Relaxed point defects in AuPd3 (Pm-3m)

Each is one defect in a periodic cell, named by the atoms that it adds and removes. Nearby atoms may have rearranged, and its site needn't be the most stable one. Unless it was free, the lattice is the bulk crystal's, which may come from another functional.

One interstitial B atom (Au4BPd12, net moment 1 μB), relaxed in r2SCAN with the lattice free:
17
Lattice="-4.0058 -4.0058 -4.0058 -4.0058 -4.0058 4.0058 -4.0058 4.0058 4.0058" pbc="T T T"
Pd -6.006 -4.008 -1.995
Pd -4.067 -2.005 -1.995
Au -8.009 -4.008 0.007
Pd -6.006 -2.005 0.007
Au -8.009 -0.002 0.007
Au -4.003 -0.002 0.007
Pd -10.012 -4.008 2.01
Pd -6.006 -3.943 2.01
Pd -8.009 -2.005 2.01
Pd -4.003 -2.005 2.01
Pd -6.006 -0.066 2.01
B -6.006 2.001 2.01
Pd -3.939 2.001 2.01
Pd -10.012 -2.005 3.949
Pd -6.006 -2.005 4.013
Au -8.009 -0.002 4.013
Pd -6.006 2.001 4.077
